Relaxed structures from a DFT study of these cases:
- (cyclopentadienyl)trimethoxohafnium adsorbed on a full inhibitor layer of acetylacetone (enol) (bound by Hacac → C5H7O2* + ½ H2; 2.5 per nm²) on bare Ru(0001)
- the reaction HfCp(OMe)3 → C8H13HfO3* + H* (by C-H scission; HfCp(OMe)3 = (cyclopentadienyl)trimethoxohafnium) at a full inhibitor layer of acetylacetone (enol) (bound by Hacac → C5H7O2* + ½ H2; 2.5 per nm²) on bare Ru(0001)
- the reaction [C5H6O2]H* + HfCp(OMe)3 → [C5H6O2]Hf(C5H5)(OMe)2* + MeOH (HfCp(OMe)3 = (cyclopentadienyl)trimethoxohafnium) at a full inhibitor layer of acetylacetone (enol) (bound by Hacac → C5H7O2* + ½ H2; 2.5 per nm²) on bare Ru(0001)
- (cyclopentadienyl)trimethoxohafnium adsorbed on a full inhibitor layer of acetylacetone (enol) (bound by Hacac → C5H7O2* + ½ H2; 2.5 per nm²), less one molecule per cell, on bare Ru(0001)
- the reaction HfCp(OMe)3 → C8H13HfO3* + H* (by C-H scission; HfCp(OMe)3 = (cyclopentadienyl)trimethoxohafnium) at a full inhibitor layer of acetylacetone (enol) (bound by Hacac → C5H7O2* + ½ H2; 2.5 per nm²), less one molecule per cell, on bare Ru(0001)

They can include metastable forms and reference structures, such as a clean host or a free molecule. Learned potentials proposed many of the starting structures, and made any amorphous part.

A slab (C28H42HfO11Ru100), relaxed in r2SCAN+rVV10 with the first 50 atoms held:
182
Lattice="13.485 0 0 -6.7425 11.6784 0 0 0 30" pbc="T T F"
Ru 0 1.557 6
Ru 2.697 1.557 6
Ru 5.394 1.557 6
Ru 8.091 1.557 6
Ru 10.788 1.557 6
Ru -1.349 3.893 6
Ru 1.348 3.893 6
Ru 4.045 3.893 6
Ru 6.742 3.893 6
Ru 9.439 3.893 6
Ru -2.697 6.229 6
Ru 0 6.229 6
Ru 2.697 6.229 6
Ru 5.394 6.229 6
Ru 8.091 6.229 6
Ru -4.046 8.564 6
Ru -1.349 8.564 6
Ru 1.348 8.564 6
Ru 4.045 8.564 6
Ru 6.742 8.564 6
Ru -5.394 10.9 6
Ru -2.697 10.9 6
Ru 0 10.9 6
Ru 2.697 10.9 6
Ru 5.394 10.9 6
Ru 1.348 0.779 8.126
Ru 4.045 0.779 8.126
Ru 6.742 0.779 8.126
Ru 9.439 0.779 8.126
Ru 12.136 0.779 8.126
Ru 0 3.114 8.126
Ru 2.697 3.114 8.126
Ru 5.394 3.114 8.126
Ru 8.091 3.114 8.126
Ru 10.788 3.114 8.126
Ru -1.349 5.45 8.126
Ru 1.348 5.45 8.126
Ru 4.045 5.45 8.126
Ru 6.742 5.45 8.126
Ru 9.439 5.45 8.126
Ru -2.697 7.786 8.126
Ru 0 7.786 8.126
Ru 2.697 7.786 8.126
Ru 5.394 7.786 8.126
Ru 8.091 7.786 8.126
Ru -4.046 10.121 8.126
Ru -1.349 10.121 8.126
Ru 1.348 10.121 8.126
Ru 4.045 10.121 8.126
Ru 6.742 10.121 8.126
Ru 2.681 1.554 10.239
Ru 5.398 1.562 10.234
Ru 1.359 3.893 10.246
Ru 4.033 3.9 10.249
Ru 2.711 6.221 10.244
Ru 5.398 6.228 10.24
Ru 1.352 8.572 10.243
Ru -2.7 10.887 10.243
Ru 0.013 10.91 10.234
Ru 2.717 10.905 10.224
Ru 10.784 1.55 10.254
Ru -0.002 1.552 10.251
Ru 8.104 1.553 10.26
Ru -1.344 3.891 10.254
Ru 6.75 3.898 10.257
Ru 9.441 3.898 10.259
Ru -2.708 6.228 10.253
Ru 0.01 6.215 10.257
Ru 8.093 6.242 10.263
Ru -4.052 8.553 10.259
Ru -1.349 8.565 10.25
Ru 4.044 8.558 10.27
Ru 6.745 8.565 10.28
Ru -5.402 10.902 10.262
Ru 5.382 10.901 10.254
Ru 5.409 3.123 12.248
Ru 1.304 0.789 12.331
Ru 4.037 0.791 12.268
Ru 6.698 0.786 12.277
Ru 12.133 0.767 12.286
Ru 2.731 3.046 12.329
Ru -0.012 3.104 12.274
Ru 8.09 3.117 12.32
Ru 10.842 3.102 12.281
Ru -1.329 5.433 12.273
Ru 6.751 5.432 12.281
Ru -2.648 7.779 12.301
Ru -0.004 7.778 12.25
Ru 2.671 7.811 12.299
Ru 5.375 7.781 12.324
Ru -4.025 10.121 12.291
Ru -1.342 10.132 12.262
Ru 1.304 10.106 12.302
Ru 4.063 10.136 12.29
Ru 6.683 10.141 12.305
Ru 4.099 5.391 12.449
Ru 9.481 5.427 12.356
Ru 1.311 5.452 12.352
Ru 8.072 7.824 12.429
Ru 9.481 0.808 12.476
H 3.971 0.808 14.122
C 3.594 1.908 14.168
O 6.697 0.677 14.377
C 4.826 5.885 14.44
C 2.324 6.267 14.431
O 2.541 7.586 14.399
O -2.737 7.734 14.426
C 0.689 10.081 14.395
C 0.96 11.485 14.429
O 1.41 1.03 14.464
C 9.329 1.727 14.474
O 8.243 2.646 14.504
C 3.486 5.408 14.53
C 9.806 5.546 14.524
C 1.003 5.743 14.517
C -3.829 6.966 14.474
O 5.045 7.29 14.518
C 8.227 9.026 14.455
H -3.344 9.124 14.544
O -4.099 9.814 14.461
H 6.706 10.607 14.468
C 9.042 0.334 14.57
H 7.436 2.038 14.575
H 6.889 5.156 14.566
C 8.369 7.619 14.583
H 4.103 7.662 14.585
H -0.355 9.835 14.622
H 4.369 2.452 14.713
H 10.993 3.127 14.661
H -2.684 5.24 14.841
H 0.228 6.46 14.781
C 2.343 1.836 14.884
H 3.318 4.416 14.92
H 1.402 9.415 14.874
H 0.889 4.763 14.972
H 9.007 4.975 14.99
H 7.548 7.076 15.029
H 3.045 11.364 15.008
C 5.931 5.124 15.112
C 7.069 9.746 15.066
C 10.531 2.271 15.174
H 5.67 4.07 15.205
H 6.243 9.064 15.243
H 11.287 1.495 15.251
H 0.223 1.4 15.482
H 3.798 9.619 15.693
H -1.77 11.274 15.756
H 7.404 10.195 16.01
C 2.125 2.578 16.086
H 6.113 5.536 16.113
H 10.254 2.607 16.181
O -0.114 1.89 16.292
H -0.846 7.711 16.433
H 2.938 3.155 16.502
C 0.916 2.605 16.724
H -2.305 9.877 16.719
H 1.742 7.077 16.798
C 3.738 9.567 16.791
C -1.817 10.861 16.77
H 3.96 8.529 17.078
O 2.488 9.971 17.241
H 4.525 10.212 17.201
O -0.535 10.764 17.312
C -0.327 7.649 17.381
H -2.447 11.522 17.377
H -0.089 4.233 17.631
C 1.03 7.307 17.576
C 0.617 3.444 17.911
Hf 0.826 9.724 18.208
H 1.515 3.914 18.304
C -0.891 7.94 18.649
H 0.14 2.842 18.686
H -1.908 8.252 18.832
C 1.309 7.391 18.963
H 2.267 7.211 19.429
C 0.117 7.775 19.624
O 1.114 10.644 19.877
H 0.008 7.945 20.685
C 1.234 10.856 21.243
H 2.197 11.323 21.478
H 0.439 11.517 21.607
H 1.173 9.913 21.802

A slab (C28H42HfO11Ru100), relaxed in r2SCAN+rVV10 with the first 50 atoms held:
182
Lattice="13.485 0 0 -6.7425 11.6784 0 0 0 30" pbc="T T F"
Ru 0 1.557 6
Ru 2.697 1.557 6
Ru 5.394 1.557 6
Ru 8.091 1.557 6
Ru 10.788 1.557 6
Ru -1.349 3.893 6
Ru 1.348 3.893 6
Ru 4.045 3.893 6
Ru 6.742 3.893 6
Ru 9.439 3.893 6
Ru -2.697 6.229 6
Ru 0 6.229 6
Ru 2.697 6.229 6
Ru 5.394 6.229 6
Ru 8.091 6.229 6
Ru -4.046 8.564 6
Ru -1.349 8.564 6
Ru 1.348 8.564 6
Ru 4.045 8.564 6
Ru 6.742 8.564 6
Ru -5.394 10.9 6
Ru -2.697 10.9 6
Ru 0 10.9 6
Ru 2.697 10.9 6
Ru 5.394 10.9 6
Ru 1.348 0.779 8.126
Ru 4.045 0.779 8.126
Ru 6.742 0.779 8.126
Ru 9.439 0.779 8.126
Ru 12.136 0.779 8.126
Ru 0 3.114 8.126
Ru 2.697 3.114 8.126
Ru 5.394 3.114 8.126
Ru 8.091 3.114 8.126
Ru 10.788 3.114 8.126
Ru -1.349 5.45 8.126
Ru 1.348 5.45 8.126
Ru 4.045 5.45 8.126
Ru 6.742 5.45 8.126
Ru 9.439 5.45 8.126
Ru -2.697 7.786 8.126
Ru 0 7.786 8.126
Ru 2.697 7.786 8.126
Ru 5.394 7.786 8.126
Ru 8.091 7.786 8.126
Ru -4.046 10.121 8.126
Ru -1.349 10.121 8.126
Ru 1.348 10.121 8.126
Ru 4.045 10.121 8.126
Ru 6.742 10.121 8.126
Ru 2.681 1.556 10.238
Ru 5.399 1.561 10.236
Ru 1.357 3.894 10.244
Ru 2.71 6.22 10.244
Ru 5.398 6.226 10.239
Ru -1.349 8.565 10.25
Ru 1.352 8.572 10.244
Ru -2.7 10.89 10.242
Ru 0.013 10.91 10.235
Ru 2.716 10.905 10.226
Ru -0.001 1.553 10.25
Ru 8.102 1.553 10.259
Ru 10.785 1.551 10.254
Ru -1.343 3.892 10.253
Ru 4.032 3.898 10.25
Ru 6.75 3.898 10.256
Ru 9.442 3.899 10.258
Ru -2.708 6.228 10.254
Ru 0.011 6.217 10.258
Ru 8.094 6.241 10.263
Ru -4.051 8.553 10.259
Ru 4.043 8.558 10.27
Ru 6.745 8.564 10.28
Ru -5.402 10.901 10.26
Ru 5.382 10.901 10.252
Ru 5.413 3.123 12.248
Ru 1.308 0.78 12.326
Ru 4.037 0.791 12.271
Ru 6.701 0.783 12.28
Ru 12.137 0.769 12.283
Ru 2.729 3.042 12.333
Ru -0.011 3.103 12.273
Ru 8.089 3.118 12.318
Ru 10.845 3.103 12.281
Ru -1.327 5.433 12.273
Ru 6.751 5.431 12.28
Ru -2.647 7.782 12.303
Ru -0.005 7.782 12.252
Ru 2.671 7.81 12.3
Ru 5.375 7.777 12.324
Ru -4.026 10.121 12.29
Ru -1.345 10.132 12.259
Ru 1.307 10.104 12.307
Ru 4.063 10.133 12.289
Ru 6.681 10.138 12.305
Ru 4.099 5.389 12.449
Ru 9.482 5.428 12.356
Ru 1.313 5.452 12.355
Ru 8.071 7.821 12.427
Ru 9.484 0.811 12.463
H 3.986 0.857 14.131
C 3.556 1.937 14.174
O 6.73 0.664 14.382
C 4.83 5.876 14.439
C 2.328 6.256 14.435
O 2.547 7.576 14.401
O -2.749 7.745 14.428
C 8.208 9.027 14.449
C 0.764 10.081 14.422
H 6.659 10.587 14.45
C 1.006 11.488 14.435
O 1.424 0.944 14.451
C 9.347 1.751 14.466
O 8.248 2.651 14.5
C 3.49 5.397 14.53
C 9.802 5.554 14.523
C 1.008 5.733 14.523
C -3.839 6.974 14.473
O 5.046 7.283 14.518
H -3.363 9.13 14.546
O -4.121 9.817 14.457
C 9.083 0.355 14.564
H 7.448 2.028 14.573
H 10.987 3.183 14.624
H 6.897 5.163 14.569
C 8.355 7.62 14.581
H 4.102 7.652 14.582
H 4.303 2.507 14.728
H -0.265 9.806 14.669
H -2.686 5.256 14.842
H 0.234 6.449 14.792
C 2.304 1.801 14.883
H 3.326 4.406 14.922
H 1.506 9.437 14.883
H 0.894 4.75 14.971
H 9.007 4.979 14.99
H 7.537 7.074 15.027
H 3.102 11.396 14.991
C 5.937 5.117 15.109
C 7.044 9.742 15.058
H 11.322 1.567 15.237
C 10.546 2.322 15.15
H 5.684 4.059 15.189
H 6.228 9.053 15.25
H 0.274 1.111 15.522
H -1.847 11.076 15.547
H 3.598 9.496 15.938
H 7.379 10.21 15.992
C 2.023 2.522 16.083
H 6.11 5.519 16.116
H 10.264 2.668 16.153
H -0.896 7.843 16.342
O -0.094 1.527 16.363
H 2.77 3.19 16.488
C -1.965 10.913 16.625
H 1.72 7.355 16.728
C 0.842 2.381 16.76
H -2.524 9.979 16.774
H 4.172 0.059 17.022
C 3.613 9.861 16.976
H 4.315 10.704 17.031
C -0.387 7.782 17.295
O -0.722 10.869 17.252
O 2.345 10.257 17.388
C 0.984 7.513 17.502
H 4.01 9.051 17.603
H -0.391 3.785 17.75
C 0.478 3.158 17.97
Hf 0.632 9.89 18.223
H 1.295 3.798 18.295
C -0.987 7.996 18.562
H -2.025 8.24 18.737
H 0.19 2.483 18.78
C 1.236 7.564 18.897
H 2.194 7.424 19.375
C 0.013 7.854 19.55
O 0.747 10.791 19.922
H -0.124 7.976 20.614
C 0.688 11.023 21.289
H -0.157 11.677 21.536
H 1.606 11.51 21.637
H 0.568 10.088 21.851

A slab (C28H42HfO11Ru100), relaxed in r2SCAN+rVV10 with the first 50 atoms held:
182
Lattice="13.485 0 0 -6.7425 11.6784 0 0 0 30" pbc="T T F"
Ru 0 1.557 6
Ru 2.697 1.557 6
Ru 5.394 1.557 6
Ru 8.091 1.557 6
Ru 10.788 1.557 6
Ru -1.349 3.893 6
Ru 1.348 3.893 6
Ru 4.045 3.893 6
Ru 6.742 3.893 6
Ru 9.439 3.893 6
Ru -2.697 6.229 6
Ru 0 6.229 6
Ru 2.697 6.229 6
Ru 5.394 6.229 6
Ru 8.091 6.229 6
Ru -4.046 8.564 6
Ru -1.349 8.564 6
Ru 1.348 8.564 6
Ru 4.045 8.564 6
Ru 6.742 8.564 6
Ru -5.394 10.9 6
Ru -2.697 10.9 6
Ru 0 10.9 6
Ru 2.697 10.9 6
Ru 5.394 10.9 6
Ru 1.348 0.779 8.126
Ru 4.045 0.779 8.126
Ru 6.742 0.779 8.126
Ru 9.439 0.779 8.126
Ru 12.136 0.779 8.126
Ru 0 3.114 8.126
Ru 2.697 3.114 8.126
Ru 5.394 3.114 8.126
Ru 8.091 3.114 8.126
Ru 10.788 3.114 8.126
Ru -1.349 5.45 8.126
Ru 1.348 5.45 8.126
Ru 4.045 5.45 8.126
Ru 6.742 5.45 8.126
Ru 9.439 5.45 8.126
Ru -2.697 7.786 8.126
Ru 0 7.786 8.126
Ru 2.697 7.786 8.126
Ru 5.394 7.786 8.126
Ru 8.091 7.786 8.126
Ru -4.046 10.121 8.126
Ru -1.349 10.121 8.126
Ru 1.348 10.121 8.126
Ru 4.045 10.121 8.126
Ru 6.742 10.121 8.126
Ru 0 1.548 10.248
Ru -1.358 3.902 10.238
Ru -2.709 6.233 10.245
Ru 0.013 6.219 10.25
Ru 2.714 6.219 10.25
Ru 5.404 6.23 10.242
Ru -1.349 8.568 10.238
Ru 1.351 8.572 10.235
Ru -5.392 10.914 10.25
Ru -2.697 10.897 10.242
Ru 0.007 10.911 10.231
Ru 2.714 10.917 10.229
Ru 5.388 10.897 10.248
Ru 2.695 1.541 10.259
Ru 5.387 1.554 10.253
Ru 8.096 1.556 10.258
Ru 10.789 1.559 10.261
Ru 1.361 3.903 10.25
Ru 4.044 3.901 10.254
Ru 6.744 3.902 10.268
Ru 9.438 3.898 10.257
Ru 8.086 6.241 10.254
Ru -4.053 8.559 10.258
Ru 4.042 8.562 10.263
Ru 6.749 8.565 10.268
Ru -0.014 7.807 12.245
Ru 12.146 0.736 12.325
Ru 1.305 0.843 12.343
Ru 6.711 0.754 12.282
Ru 0.003 3.101 12.281
Ru 2.712 3.112 12.267
Ru 5.398 3.118 12.273
Ru 8.08 3.121 12.311
Ru 10.803 3.127 12.275
Ru -1.33 5.449 12.262
Ru 6.756 5.445 12.292
Ru 9.482 5.422 12.335
Ru -2.653 7.778 12.279
Ru 2.665 7.802 12.285
Ru 5.373 7.799 12.316
Ru -4.055 10.125 12.319
Ru -1.297 10.085 12.276
Ru 1.351 10.102 12.301
Ru 4.066 10.118 12.271
Ru 6.723 10.129 12.275
Ru 4.043 0.85 12.399
Ru 9.479 0.831 12.424
Ru 1.313 5.463 12.365
Ru 8.072 7.845 12.445
Ru 4.108 5.402 12.458
H -2.6 10.968 13.202
H -0.067 3.054 14.092
C 0.672 2.135 14.193
O 6.821 0.487 14.392
O 12.332 0.652 14.441
C 4.001 1.367 14.414
C 2.342 6.246 14.444
C -3.739 6.897 14.429
O 2.527 7.567 14.377
O -2.672 7.674 14.36
C 1.224 11.443 14.404
C 9.21 0.471 14.544
C 9.344 1.88 14.506
O 8.171 2.67 14.496
H 5.63 2.893 14.489
C 9.896 5.481 14.478
C 1.03 5.713 14.546
C 4.842 5.972 14.457
O 4.979 7.384 14.467
H 4.005 7.705 14.53
C 8.236 8.893 14.482
O -4.148 9.753 14.479
C 1.186 10.034 14.469
H 7.437 2.007 14.618
H 6.899 5.191 14.56
C 3.528 5.421 14.554
C 8.446 7.504 14.571
H -3.321 9.201 14.618
H 11.173 3.098 14.713
H 6.774 10.454 14.657
H 1.522 2.53 14.752
H -2.587 5.172 14.77
H 0.256 6.425 14.826
H 0.24 9.598 14.767
H 2.065 9.55 14.872
C -0.133 1.234 14.989
C 4.817 2.377 15.004
H 3.418 4.435 14.991
H 0.936 4.739 15.014
H 9.099 4.925 14.959
H 7.665 6.921 15.021
H 3.28 11.579 14.968
C 6.002 5.353 15.182
C 7.089 9.54 15.172
C 10.427 2.556 15.306
H 6.244 8.868 15.262
H 2.444 0.113 15.394
C 3.166 0.908 15.475
H 5.74 4.393 15.596
H 5.043 11.408 15.706
O -1.596 10.082 15.795
H 10.956 1.828 15.909
H 9.946 3.27 15.974
H 6.277 6.011 16.012
H -0.704 8.234 16.053
H 7.428 9.849 16.169
Hf 5.492 0.305 16.288
C 0.088 1.054 16.388
C 4.456 2.583 16.362
C 3.425 1.659 16.646
C -1.338 8.948 16.593
O 5.054 11.201 16.679
H -2.271 8.429 16.839
O 7.259 0.866 16.934
H 0.884 1.614 16.851
H 4.911 3.256 17.074
C 12.801 0.245 17.174
H -0.836 9.22 17.529
H 2.97 1.517 17.615
H 8.945 0.488 18.039
C 7.979 1.003 18.122
H -3.468 10.498 18.1
O -1.665 11.533 18.168
H 8.178 2.061 18.333
C 12.995 0.07 18.634
C -2.762 10.961 18.808
H 6.48 10.701 18.851
H 7.424 0.578 18.968
H 0.318 0.696 19.005
H 12.071 0.31 19.166
H 3.426 0.034 19.389
H -2.437 10.181 19.508

A slab (C28H42HfO11Ru100), relaxed in r2SCAN+rVV10 with the first 50 atoms held:
182
Lattice="13.485 0 0 -6.7425 11.6784 0 0 0 30" pbc="T T F"
Ru 0 1.557 6
Ru 2.697 1.557 6
Ru 5.394 1.557 6
Ru 8.091 1.557 6
Ru 10.788 1.557 6
Ru -1.349 3.893 6
Ru 1.348 3.893 6
Ru 4.045 3.893 6
Ru 6.742 3.893 6
Ru 9.439 3.893 6
Ru -2.697 6.229 6
Ru 0 6.229 6
Ru 2.697 6.229 6
Ru 5.394 6.229 6
Ru 8.091 6.229 6
Ru -4.046 8.564 6
Ru -1.349 8.564 6
Ru 1.348 8.564 6
Ru 4.045 8.564 6
Ru 6.742 8.564 6
Ru -5.394 10.9 6
Ru -2.697 10.9 6
Ru 0 10.9 6
Ru 2.697 10.9 6
Ru 5.394 10.9 6
Ru 1.348 0.779 8.126
Ru 4.045 0.779 8.126
Ru 6.742 0.779 8.126
Ru 9.439 0.779 8.126
Ru 12.136 0.779 8.126
Ru 0 3.114 8.126
Ru 2.697 3.114 8.126
Ru 5.394 3.114 8.126
Ru 8.091 3.114 8.126
Ru 10.788 3.114 8.126
Ru -1.349 5.45 8.126
Ru 1.348 5.45 8.126
Ru 4.045 5.45 8.126
Ru 6.742 5.45 8.126
Ru 9.439 5.45 8.126
Ru -2.697 7.786 8.126
Ru 0 7.786 8.126
Ru 2.697 7.786 8.126
Ru 5.394 7.786 8.126
Ru 8.091 7.786 8.126
Ru -4.046 10.121 8.126
Ru -1.349 10.121 8.126
Ru 1.348 10.121 8.126
Ru 4.045 10.121 8.126
Ru 6.742 10.121 8.126
Ru 0.001 1.547 10.248
Ru -1.359 3.902 10.237
Ru -2.709 6.232 10.245
Ru 0.013 6.219 10.25
Ru 2.713 6.218 10.25
Ru 5.403 6.229 10.241
Ru -1.349 8.568 10.238
Ru 1.351 8.572 10.233
Ru -5.391 10.914 10.25
Ru -2.697 10.898 10.242
Ru 0.006 10.912 10.23
Ru 2.715 10.917 10.229
Ru 5.389 10.897 10.248
Ru 2.695 1.541 10.261
Ru 5.387 1.554 10.253
Ru 8.095 1.556 10.258
Ru 10.79 1.559 10.261
Ru 1.362 3.904 10.251
Ru 4.043 3.901 10.254
Ru 6.744 3.902 10.268
Ru 9.438 3.897 10.257
Ru 8.086 6.24 10.253
Ru -4.052 8.559 10.257
Ru 4.041 8.562 10.262
Ru 6.748 8.566 10.268
Ru -0.014 7.808 12.244
Ru 12.147 0.738 12.327
Ru 1.306 0.845 12.344
Ru 6.709 0.754 12.284
Ru 0.003 3.101 12.281
Ru 2.713 3.114 12.267
Ru 5.399 3.119 12.273
Ru 8.078 3.122 12.312
Ru 10.803 3.128 12.276
Ru -1.33 5.448 12.263
Ru 6.754 5.444 12.29
Ru 9.481 5.423 12.336
Ru -2.653 7.777 12.28
Ru 2.665 7.803 12.284
Ru 5.371 7.798 12.315
Ru -4.053 10.124 12.319
Ru -1.297 10.085 12.275
Ru 1.351 10.102 12.297
Ru 4.067 10.119 12.27
Ru 6.724 10.129 12.277
Ru 4.045 0.849 12.406
Ru 9.478 0.829 12.418
Ru 1.312 5.466 12.368
Ru 8.071 7.843 12.436
Ru 4.111 5.401 12.463
H -2.593 10.966 13.208
H -0.056 3.056 14.087
C 0.681 2.132 14.19
O 6.813 0.483 14.388
O 12.331 0.661 14.443
C 4.012 1.353 14.427
C 2.337 6.254 14.444
C -3.761 6.896 14.429
O 2.528 7.574 14.374
O -2.69 7.675 14.366
C 1.218 11.448 14.401
C 9.204 0.48 14.539
C 9.337 1.887 14.506
O 8.165 2.675 14.494
H 5.613 2.906 14.511
C 9.877 5.483 14.482
C 1.021 5.731 14.547
C 4.837 5.97 14.462
O 4.979 7.385 14.467
H 4.007 7.708 14.529
C 8.231 8.899 14.479
O -4.142 9.742 14.479
C 1.197 10.037 14.461
H 7.431 2.013 14.63
H 6.888 5.176 14.589
C 3.52 5.425 14.555
C 8.426 7.508 14.566
H -3.328 9.16 14.606
H 6.767 10.466 14.631
H 11.17 3.099 14.711
H 1.529 2.526 14.752
H -2.609 5.174 14.78
H 0.254 6.451 14.827
H 0.258 9.588 14.763
H 2.086 9.568 14.859
C -0.133 1.24 14.989
C 4.807 2.375 15.022
H 3.406 4.44 14.994
H 0.919 4.758 15.016
H 9.075 4.926 14.958
H 7.638 6.929 15.009
H 3.274 11.588 14.962
C 5.989 5.353 15.203
C 7.084 9.559 15.158
C 10.42 2.564 15.306
H 6.239 8.888 15.257
H 2.465 0.077 15.395
C 3.175 0.882 15.481
H 5.717 4.401 15.628
H 5.035 11.425 15.71
H 10.945 1.835 15.913
O -1.489 10.078 15.873
H 9.941 3.282 15.968
H 6.262 6.019 16.027
H 7.423 9.882 16.149
Hf 5.502 0.321 16.331
H -1.583 8.066 16.294
C 0.083 1.069 16.39
C 4.425 2.584 16.374
C 3.408 1.643 16.65
C -1.189 8.99 16.723
O 5.043 11.224 16.685
O 7.306 0.935 16.863
H 0.88 1.629 16.851
H -0.104 8.871 16.85
H 4.86 3.269 17.088
C 12.79 0.269 17.179
H 2.941 1.496 17.613
H -1.624 9.142 17.717
H 8.999 0.672 17.99
C 8.014 1.155 18.043
H 8.177 2.23 18.205
O -1.613 11.628 18.203
C 12.97 0.111 18.642
H 7.48 0.754 18.914
H 6.41 10.739 18.88
H 0.315 0.713 19.006
H 12.054 0.4 19.164
C -2.257 11.638 19.427
H 3.721 0.75 19.48
H -2.756 10.68 19.621
H 5.196 0.138 20.244

A slab (C28H42HfO11Ru100), relaxed in r2SCAN+rVV10 with the first 50 atoms held:
182
Lattice="13.485 0 0 -6.7425 11.6784 0 0 0 30" pbc="T T F"
Ru 0 1.557 6
Ru 2.697 1.557 6
Ru 5.394 1.557 6
Ru 8.091 1.557 6
Ru 10.788 1.557 6
Ru -1.349 3.893 6
Ru 1.348 3.893 6
Ru 4.045 3.893 6
Ru 6.742 3.893 6
Ru 9.439 3.893 6
Ru -2.697 6.229 6
Ru 0 6.229 6
Ru 2.697 6.229 6
Ru 5.394 6.229 6
Ru 8.091 6.229 6
Ru -4.046 8.564 6
Ru -1.349 8.564 6
Ru 1.348 8.564 6
Ru 4.045 8.564 6
Ru 6.742 8.564 6
Ru -5.394 10.9 6
Ru -2.697 10.9 6
Ru 0 10.9 6
Ru 2.697 10.9 6
Ru 5.394 10.9 6
Ru 1.348 0.779 8.126
Ru 4.045 0.779 8.126
Ru 6.742 0.779 8.126
Ru 9.439 0.779 8.126
Ru 12.136 0.779 8.126
Ru 0 3.114 8.126
Ru 2.697 3.114 8.126
Ru 5.394 3.114 8.126
Ru 8.091 3.114 8.126
Ru 10.788 3.114 8.126
Ru -1.349 5.45 8.126
Ru 1.348 5.45 8.126
Ru 4.045 5.45 8.126
Ru 6.742 5.45 8.126
Ru 9.439 5.45 8.126
Ru -2.697 7.786 8.126
Ru 0 7.786 8.126
Ru 2.697 7.786 8.126
Ru 5.394 7.786 8.126
Ru 8.091 7.786 8.126
Ru -4.046 10.121 8.126
Ru -1.349 10.121 8.126
Ru 1.348 10.121 8.126
Ru 4.045 10.121 8.126
Ru 6.742 10.121 8.126
Ru 2.679 1.555 10.238
Ru 5.393 1.565 10.225
Ru 4.03 3.902 10.248
Ru -2.706 6.225 10.246
Ru 2.708 6.231 10.249
Ru 5.398 6.239 10.25
Ru -1.347 8.565 10.249
Ru -2.699 10.888 10.243
Ru 0.012 10.914 10.225
Ru 2.725 10.904 10.218
Ru 10.782 1.547 10.252
Ru -0.004 1.553 10.254
Ru 8.107 1.555 10.262
Ru -1.343 3.889 10.252
Ru 1.359 3.897 10.251
Ru 6.754 3.897 10.254
Ru 9.441 3.897 10.253
Ru 0.013 6.216 10.256
Ru 8.091 6.241 10.259
Ru -4.051 8.555 10.255
Ru 1.356 8.567 10.254
Ru 4.043 8.554 10.286
Ru 6.738 8.558 10.283
Ru -5.401 10.899 10.261
Ru 5.38 10.899 10.259
Ru 5.405 3.131 12.237
Ru 1.303 0.776 12.322
Ru 4.029 0.795 12.261
Ru 6.682 0.823 12.275
Ru 12.123 0.77 12.291
Ru 2.732 3.039 12.333
Ru -0.012 3.097 12.278
Ru 8.103 3.121 12.318
Ru 10.839 3.096 12.275
Ru -1.326 5.428 12.268
Ru 6.75 5.428 12.285
Ru 9.488 5.421 12.348
Ru -2.643 7.767 12.278
Ru 0.002 7.774 12.251
Ru 2.657 7.831 12.342
Ru -4.011 10.117 12.286
Ru -1.309 10.133 12.286
Ru 1.305 10.12 12.272
Ru 4.054 10.137 12.299
Ru 6.686 10.138 12.303
Ru 1.311 5.445 12.388
Ru 4.078 5.409 12.386
Ru 5.355 7.778 12.36
Ru 8.088 7.825 12.424
Ru 9.47 0.807 12.502
H 3.997 0.832 14.114
C 3.554 1.908 14.179
C 0.324 10.21 14.202
O 6.575 0.847 14.395
O 1.414 0.929 14.447
C 2.205 6.119 14.439
O 5.071 7.357 14.439
O -2.675 7.666 14.381
C -5.161 8.979 14.417
H -0.771 10.106 14.399
H 6.794 10.546 14.407
C 0.761 11.581 14.372
C 9.294 1.668 14.499
O 8.272 2.667 14.508
H 6.854 5.231 14.455
C 3.498 5.45 14.488
C 9.85 5.485 14.516
C 4.8 6.035 14.477
C -3.769 6.902 14.453
H -3.253 9.079 14.515
O -4.003 9.771 14.45
C 8.886 0.295 14.554
H 7.42 2.122 14.582
C 0.984 5.402 14.563
O 2.218 7.479 14.583
C 8.441 7.571 14.563
H 4.307 2.468 14.739
H 0.851 9.429 14.733
H 10.954 3.016 14.829
H 3.45 4.427 14.84
H -2.639 5.156 14.805
C 2.323 1.736 14.909
H 1.03 4.376 14.914
H 0.125 5.977 14.894
H 9.047 4.92 14.98
C 5.918 5.196 15.05
H 7.609 7.05 15.015
C 7.162 9.686 15.009
H 2.808 11.236 14.979
H 5.645 4.144 15.138
H 4.252 8.551 15.183
H 6.356 8.975 15.154
H 11.248 1.349 15.291
C 10.49 2.127 15.27
H 0.291 1.048 15.539
O 3.706 9.197 15.732
H 4.969 10.836 15.7
H 6.193 5.577 16.043
H 7.461 10.138 15.962
C 2.093 2.358 16.176
H 10.198 2.376 16.3
O -0.039 1.383 16.432
C 4.48 10.182 16.422
O 0.005 7.809 16.505
H 2.877 2.959 16.613
Hf 1.906 8.153 16.609
H -1.436 6.358 16.717
H -2.012 8.024 16.812
C 0.941 2.158 16.885
H 2.882 5.135 16.954
H 3.784 10.757 17.028
C -1.183 7.363 17.08
H 5.232 9.714 17.062
O 1.612 10.01 17.145
H -0.415 10.406 17.137
H 4.793 6.992 17.292
H 7.396 0.128 17.37
C 2.823 5.995 17.599
C 0.516 10.745 17.607
C 3.83 6.974 17.782
H -0.226 3.41 18.131
C 0.658 2.771 18.208
H -1.105 7.327 18.176
H 0.768 5.84 18.432
C 1.707 6.367 18.381
H 1.499 3.362 18.563
C 3.335 7.945 18.679
H 0.406 10.652 18.695
H 0.425 1.993 18.938
C 2.02 7.575 19.046
H 3.847 8.84 18.997
H 1.363 8.134 19.695
